Relaxed structures: Pm-3m YPt3(100) on P63/mmc Ru(10-10)

2 cells of YPt3(100) on 3 of Ru(10-10), with [010] along [0001]; the film is strained by +4.4% and −1.0% in the plane and −1.5% along its normal. The learned potential PET-MAD placed the film on the substrate, for up to three pairs of terminations. DFT then relaxed up to 6 Å on each side of the interface, with the rest of the substrate held and the rest of the film rigid, and the same atoms of each slab alone.

The interface (18 Pt, 30 Ru and 6 Y atoms), relaxed in r2SCAN+rVV10:
54
Lattice="0 4.2669 0 -8.0975 0 0 0 0 35.84" pbc="T T F"
Ru -8.097 3.196 6.871
Ru -5.397 3.196 6.871
Ru -2.698 3.196 6.871
Ru -6.746 1.063 7.533
Ru -4.047 1.063 7.533
Ru -1.348 1.063 7.533
Ru -6.749 3.199 9.057
Ru -4.05 3.199 9.057
Ru -1.35 3.199 9.057
Ru -5.399 1.065 9.826
Ru -2.699 1.065 9.826
Ru 0 1.065 9.826
Ru -5.399 3.2 11.411
Ru -2.7 3.2 11.411
Ru -0.001 3.2 11.411
Ru -6.752 1.071 12.174
Ru -4.046 1.071 12.174
Ru -1.35 1.068 12.18
Ru -6.764 3.211 13.747
Ru -4.035 3.211 13.747
Ru -1.351 3.198 13.772
Ru -8.093 1.083 14.519
Ru -5.399 1.056 14.491
Ru -2.706 1.083 14.519
Ru -5.4 3.229 16.001
Ru -8.09 3.203 16.059
Ru -2.709 3.203 16.059
Ru -1.351 0.946 16.808
Ru -6.698 1.132 16.766
Ru -4.101 1.135 16.766
Pt -5.404 2.639 18.589
Pt -7.624 4.237 18.776
Pt -3.183 4.236 18.776
Pt -1.355 2.247 18.909
Pt -5.405 0.012 20.776
Y -7.374 2.131 20.773
Y -3.435 2.13 20.772
Pt -1.356 0.015 20.875
Pt -7.412 0.037 22.792
Pt -3.397 0.037 22.792
Pt -5.404 2.17 22.797
Pt -1.356 2.18 22.777
Pt -5.404 0.06 24.784
Pt -1.355 0.06 24.784
Y -7.429 2.192 24.802
Y -3.381 2.192 24.802
Pt -7.427 0.059 26.823
Pt -3.378 0.059 26.823
Pt -5.405 2.194 26.845
Pt -1.356 2.194 26.845
Pt -5.404 0.059 28.676
Pt -1.355 0.059 28.676
Y -7.43 2.193 28.961
Y -3.381 2.193 28.961

The strained slab of Pm-3m YPt3(100) alone (18 Pt and 6 Y atoms), relaxed in r2SCAN+rVV10:
24
Lattice="0 4.2669 0 -8.0975 0 0 0 0 24" pbc="T T F"
Pt -7.432 0.093 7.009
Pt -3.383 0.093 7.009
Pt -5.407 2.226 6.972
Pt -1.359 2.226 6.972
Pt -5.407 0.094 8.906
Pt -1.359 0.094 8.906
Y -7.432 2.227 8.851
Y -3.383 2.227 8.851
Pt -7.432 0.094 10.878
Pt -3.383 0.094 10.878
Pt -5.407 2.228 10.893
Pt -1.359 2.228 10.893
Pt -5.407 0.095 12.872
Pt -1.358 0.095 12.872
Y -7.432 2.227 12.89
Y -3.384 2.227 12.89
Pt -7.43 0.094 14.912
Pt -3.381 0.094 14.912
Pt -5.408 2.229 14.934
Pt -1.359 2.229 14.934
Pt -5.407 0.094 16.764
Pt -1.358 0.094 16.764
Y -7.433 2.228 17.049
Y -3.384 2.228 17.049

The interface (18 Pt, 30 Ru and 6 Y atoms), relaxed in r2SCAN+rVV10:
54
Lattice="0 4.2669 0 -8.0975 0 0 0 0 35.84" pbc="T T F"
Ru -8.097 3.196 6.844
Ru -5.397 3.196 6.844
Ru -2.698 3.196 6.844
Ru -6.746 1.063 7.506
Ru -4.047 1.063 7.506
Ru -1.348 1.063 7.506
Ru -6.749 3.199 9.029
Ru -4.05 3.199 9.029
Ru -1.35 3.199 9.029
Ru -5.399 1.065 9.799
Ru -2.699 1.065 9.799
Ru 0 1.065 9.799
Ru -5.399 3.2 11.384
Ru -2.7 3.2 11.384
Ru -0.001 3.2 11.384
Ru -6.747 1.066 12.148
Ru -4.05 1.066 12.149
Ru -1.35 1.066 12.133
Ru -6.751 3.199 13.724
Ru -4.045 3.199 13.727
Ru -1.35 3.199 13.702
Ru -5.398 1.066 14.513
Ru -2.69 1.066 14.478
Ru -0.008 1.066 14.475
Ru -2.691 3.2 15.986
Ru -0.006 3.2 15.983
Ru -5.398 3.2 16.054
Ru -6.721 1.066 16.753
Ru -4.075 1.066 16.757
Ru -1.348 1.066 16.82
Y -7.447 3.199 18.92
Y -3.409 3.199 18.922
Pt -5.427 1.066 19.088
Pt -1.381 1.066 19.265
Pt -7.422 1.066 21.038
Pt -3.435 1.066 21.041
Pt -5.428 3.199 20.999
Pt -1.379 3.199 21.046
Pt -5.428 1.065 23.044
Pt -1.379 1.065 23.041
Y -7.443 3.2 23.047
Y -3.412 3.2 23.047
Pt -7.452 1.067 25.037
Pt -3.403 1.067 25.037
Pt -5.427 3.197 25.035
Pt -1.378 3.197 25.035
Pt -5.428 1.067 27.034
Pt -1.379 1.067 27.034
Y -7.45 3.201 27.064
Y -3.401 3.201 27.064
Pt -7.454 1.068 28.959
Pt -3.405 1.068 28.959
Pt -5.426 3.198 28.98
Pt -1.377 3.198 28.98

The strained slab of Pm-3m YPt3(100) alone (18 Pt and 6 Y atoms), relaxed in r2SCAN+rVV10:
24
Lattice="0 4.2669 0 -8.0975 0 0 0 0 24" pbc="T T F"
Y -7.446 3.201 7.032
Y -3.398 3.201 7.032
Pt -5.422 1.068 7.258
Pt -1.373 1.068 7.258
Pt -7.446 1.068 9.103
Pt -3.397 1.068 9.103
Pt -5.422 3.201 9.08
Pt -1.373 3.201 9.08
Pt -5.422 1.067 11.101
Pt -1.373 1.067 11.101
Y -7.446 3.201 11.113
Y -3.397 3.201 11.113
Pt -7.447 1.069 13.106
Pt -3.398 1.069 13.106
Pt -5.421 3.199 13.104
Pt -1.373 3.199 13.104
Pt -5.422 1.069 15.103
Pt -1.374 1.069 15.103
Y -7.444 3.203 15.133
Y -3.395 3.203 15.133
Pt -7.448 1.07 17.029
Pt -3.399 1.07 17.029
Pt -5.42 3.199 17.05
Pt -1.372 3.199 17.05
